Relaxed structures from a DFT study of these cases:
- Rh (Fm-3m)
- pseudomorphic Rh on Au(111)

They can include metastable forms and reference structures, such as a clean host or a free molecule. Learned potentials proposed many of the starting structures, and made any amorphous part.

Whole layers (Au8Rh, net moment 1.2 μB), relaxed in r2SCAN+rVV10 with the first 2 atoms held:
9
Lattice="2.8996 0 0 1.4498 2.5112 0 0 0 38.6" pbc="T T F"
Au 1.45 0.837 2
Au 2.9 1.674 4.367
Au 0 0 6.728
Au 1.45 0.837 9.103
Au 2.9 1.673 11.476
Au 1.45 2.51 13.852
Au 1.45 0.836 16.221
Au 2.9 1.673 18.587
Rh 1.45 2.51 20.797

Whole layers (Au8Rh, net moment 1.3 μB), relaxed in r2SCAN+rVV10 with the first 2 atoms held:
9
Lattice="2.8996 0 0 1.4498 2.5112 0 0 0 38.6" pbc="T T F"
Au 1.45 0.837 2
Au 2.9 1.674 4.367
Au 0 0 6.728
Au 1.45 0.837 9.102
Au 2.901 1.674 11.475
Au 0.001 0 13.85
Au 1.451 0.837 16.221
Au 2.901 1.674 18.6
Rh 1.452 0.837 20.826

Whole layers (Au8Rh, net moment 0.6 μB), relaxed in PBEsol with the first 2 atoms held:
9
Lattice="2.8872 0 0 1.4436 2.5004 0 0 0 38.4352" pbc="T T F"
Au 1.444 0.834 1.992
Au 2.887 1.667 4.349
Au 0 0 6.698
Au 1.444 0.833 9.058
Au 2.887 1.666 11.418
Au 1.444 2.5 13.78
Au 1.444 0.833 16.132
Au 2.887 1.666 18.476
Rh 1.444 2.499 20.666

Whole layers (Au8Rh, net moment 0.6 μB), relaxed in rev-vdW-DF2 with the first 2 atoms held:
9
Lattice="2.9225 0 0 1.4612 2.5309 0 0 0 38.9042" pbc="T T F"
Au 1.461 0.844 2.016
Au 2.922 1.687 4.402
Au 0 0 6.78
Au 1.461 0.843 9.168
Au 2.922 1.687 11.557
Au 1.461 2.53 13.95
Au 1.461 0.843 16.331
Au 2.922 1.687 18.702
Rh 1.461 2.53 20.916

Whole layers (Au8Rh, net moment 0.8 μB), relaxed in RPBE with the first 2 atoms held:
9
Lattice="2.9686 0 0 1.4843 2.5709 0 0 0 39.5179" pbc="T T F"
Au 1.484 0.857 2.048
Au 2.969 1.714 4.471
Au 0 0 6.887
Au 1.484 0.857 9.315
Au 2.969 1.714 11.744
Au 1.484 2.57 14.178
Au 1.484 0.856 16.6
Au 2.969 1.713 19.014
Rh 1.484 2.57 21.251

Whole layers (Au8Rh2, net moment 2.8 μB), relaxed in r2SCAN+rVV10 with the first 2 atoms held:
10
Lattice="2.8996 0 0 1.4498 2.5112 0 0 0 38.6" pbc="T T F"
Au 1.45 0.837 2
Au 2.9 1.674 4.367
Au 2.899 0 6.729
Au 1.449 0.837 9.104
Au 2.899 1.674 11.476
Au 2.899 0 13.853
Au 1.449 0.837 16.226
Au 2.899 1.674 18.599
Rh 2.899 0 20.878
Rh 1.45 0.837 22.884

Whole layers (Au8Rh2, net moment 2.8 μB), relaxed in r2SCAN+rVV10 with the first 2 atoms held:
10
Lattice="2.8996 0 0 1.4498 2.5112 0 0 0 38.6" pbc="T T F"
Au 1.45 0.837 2
Au 2.9 1.674 4.367
Au 0 0 6.729
Au 1.449 0.837 9.105
Au 2.899 1.673 11.478
Au 1.449 2.51 13.856
Au 1.449 0.836 16.229
Au 2.899 1.673 18.602
Rh 4.348 2.51 20.866
Rh 2.899 1.673 22.873

Whole layers (Au8Rh2, net moment 0.3 μB), relaxed in PBEsol with the first 2 atoms held:
10
Lattice="2.8872 0 0 1.4436 2.5004 0 0 0 38.4352" pbc="T T F"
Au 1.444 0.834 1.992
Au 2.887 1.667 4.349
Au 0 0 6.699
Au 1.443 0.834 9.06
Au 2.887 1.667 11.421
Au 2.887 0 13.784
Au 1.443 0.834 16.146
Au 2.887 1.667 18.503
Rh 2.887 0 20.734
Rh 1.443 0.834 22.702

Whole layers (Au8Rh2, net moment 0.7 μB), relaxed in rev-vdW-DF2 with the first 2 atoms held:
10
Lattice="2.9225 0 0 1.4612 2.5309 0 0 0 38.9042" pbc="T T F"
Au 1.461 0.844 2.016
Au 2.922 1.687 4.402
Au 0 0 6.782
Au 1.461 0.844 9.172
Au 2.922 1.687 11.563
Au 0 0 13.956
Au 1.461 0.844 16.347
Au 2.922 1.687 18.733
Rh 0 0 20.985
Rh 1.461 0.844 22.959

Whole layers (Au8Rh2, net moment 2.2 μB), relaxed in RPBE with the first 2 atoms held:
10
Lattice="2.9686 0 0 1.4843 2.5709 0 0 0 39.5179" pbc="T T F"
Au 1.484 0.857 2.048
Au 2.969 1.714 4.471
Au 1.488 2.571 6.888
Au 1.492 0.856 9.318
Au 2.979 1.713 11.748
Au 1.496 2.57 14.182
Au 1.496 0.856 16.614
Au 2.978 1.713 19.045
Rh 1.493 2.57 21.356
Rh 1.493 0.856 23.36

Whole layers (Au8Rh3, net moment 1.8 μB), relaxed in r2SCAN+rVV10 with the first 2 atoms held:
11
Lattice="2.8996 0 0 1.4498 2.5112 0 0 0 38.6" pbc="T T F"
Au 1.45 0.837 2
Au 2.9 1.674 4.367
Au 0 0 6.729
Au 1.45 0.838 9.101
Au 2.9 1.675 11.473
Au 2.9 0.001 13.848
Au 1.45 0.838 16.218
Au 2.9 1.675 18.584
Rh 0 0.001 20.836
Rh 1.45 0.838 22.87
Rh 2.9 1.675 24.887

Whole layers (Au8Rh3, net moment 3.6 μB), relaxed in r2SCAN+rVV10 with the first 2 atoms held:
11
Lattice="2.8996 0 0 1.4498 2.5112 0 0 0 38.6" pbc="T T F"
Au 1.45 0.837 2
Au 2.9 1.674 4.367
Au 2.898 0.001 6.73
Au 1.447 0.838 9.104
Au 2.896 1.675 11.477
Au 2.894 0.002 13.853
Au 1.443 0.839 16.225
Au 2.892 1.676 18.594
Rh 2.891 0.002 20.855
Rh 1.442 0.839 22.894
Rh 2.892 0.002 24.906

Whole layers (Au8Rh3, net moment 1.4 μB), relaxed in PBEsol with the first 2 atoms held:
11
Lattice="2.8872 0 0 1.4436 2.5004 0 0 0 38.4352" pbc="T T F"
Au 1.444 0.834 1.992
Au 2.887 1.667 4.349
Au 2.886 0 6.697
Au 1.442 0.834 9.056
Au 2.884 1.668 11.416
Au 2.883 0.001 13.778
Au 1.439 0.835 16.136
Au 2.881 1.669 18.492
Rh 2.881 0.002 20.738
Rh 1.437 0.836 22.751
Rh 2.881 0.002 24.747

Whole layers (Au8Rh3, net moment 1.8 μB), relaxed in rev-vdW-DF2 with the first 2 atoms held:
11
Lattice="2.9225 0 0 1.4612 2.5309 0 0 0 38.9042" pbc="T T F"
Au 1.461 0.844 2.016
Au 2.922 1.687 4.402
Au 2.921 0 6.781
Au 1.459 0.844 9.171
Au 2.919 1.688 11.561
Au 2.919 0.001 13.954
Au 1.457 0.845 16.343
Au 2.917 1.689 18.728
Rh 2.917 0.002 20.993
Rh 1.456 0.845 23.014
Rh 2.917 0.002 25.02

Whole layers (Au8Rh3, net moment 2.7 μB), relaxed in RPBE with the first 2 atoms held:
11
Lattice="2.9686 0 0 1.4843 2.5709 0 0 0 39.5179" pbc="T T F"
Au 1.484 0.857 2.048
Au 2.969 1.714 4.471
Au 1.485 2.569 6.888
Au 1.486 0.854 9.317
Au 2.97 1.71 11.746
Au 1.486 2.566 14.18
Au 1.486 0.851 16.609
Au 2.969 1.707 19.036
Rh 1.484 2.564 21.335
Rh 1.484 0.85 23.376
Rh 1.484 2.564 25.397

Whole layers (Au8Rh, net moment 0.8 μB), relaxed in r2SCAN+rVV10 with the first 2 atoms held:
9
Lattice="2.8996 0 0 1.4498 2.5112 0 0 0 38.6" pbc="T T F"
Au 1.45 0.837 2
Au 2.9 1.674 4.367
Au 1.45 2.509 6.73
Au 1.45 0.833 9.104
Au 2.9 1.668 11.48
Au 1.45 2.504 13.853
Au 1.45 0.83 16.203
Rh 2.9 1.667 18.408
Au 1.45 2.504 20.635

Whole layers (Au8Rh, net moment 1.2 μB), relaxed in r2SCAN+rVV10 with the first 2 atoms held:
9
Lattice="2.8996 0 0 1.4498 2.5112 0 0 0 38.6" pbc="T T F"
Au 1.45 0.837 2
Au 2.9 1.674 4.367
Au 2.899 0.001 6.729
Au 1.448 0.839 9.102
Au 2.897 1.677 11.479
Au 2.896 0.003 13.851
Au 1.446 0.841 16.207
Rh 2.895 1.678 18.421
Au 1.445 0.841 20.66

Whole layers (Au8Rh, net moment 0.3 μB), relaxed in PBEsol with the first 2 atoms held:
9
Lattice="2.8872 0 0 1.4436 2.5004 0 0 0 38.4352" pbc="T T F"
Au 1.444 0.834 1.992
Au 2.887 1.667 4.349
Au 1.444 2.5 6.698
Au 1.444 0.832 9.06
Au 2.887 1.665 11.422
Au 1.444 2.497 13.782
Au 1.444 0.83 16.117
Rh 2.887 1.664 18.318
Au 1.444 2.497 20.535

Whole layers (Au8Rh, net moment 0.4 μB), relaxed in rev-vdW-DF2 with the first 2 atoms held:
9
Lattice="2.9225 0 0 1.4612 2.5309 0 0 0 38.9042" pbc="T T F"
Au 1.461 0.844 2.016
Au 2.922 1.687 4.402
Au 2.922 0.002 6.783
Au 1.461 0.846 9.177
Au 2.922 1.691 11.572
Au 2.922 0.005 13.964
Au 1.461 0.849 16.328
Rh 2.922 1.693 18.549
Au 2.922 0.006 20.788

Whole layers (Au8Rh, net moment 0.6 μB), relaxed in RPBE with the first 2 atoms held:
9
Lattice="2.9686 0 0 1.4843 2.5709 0 0 0 39.5179" pbc="T T F"
Au 1.484 0.857 2.048
Au 2.969 1.714 4.471
Au 2.969 0.001 6.889
Au 1.484 0.858 9.319
Au 2.969 1.715 11.754
Au 2.969 0.002 14.186
Au 1.484 0.859 16.589
Rh 2.969 1.716 18.835
Au 2.969 0.002 21.103
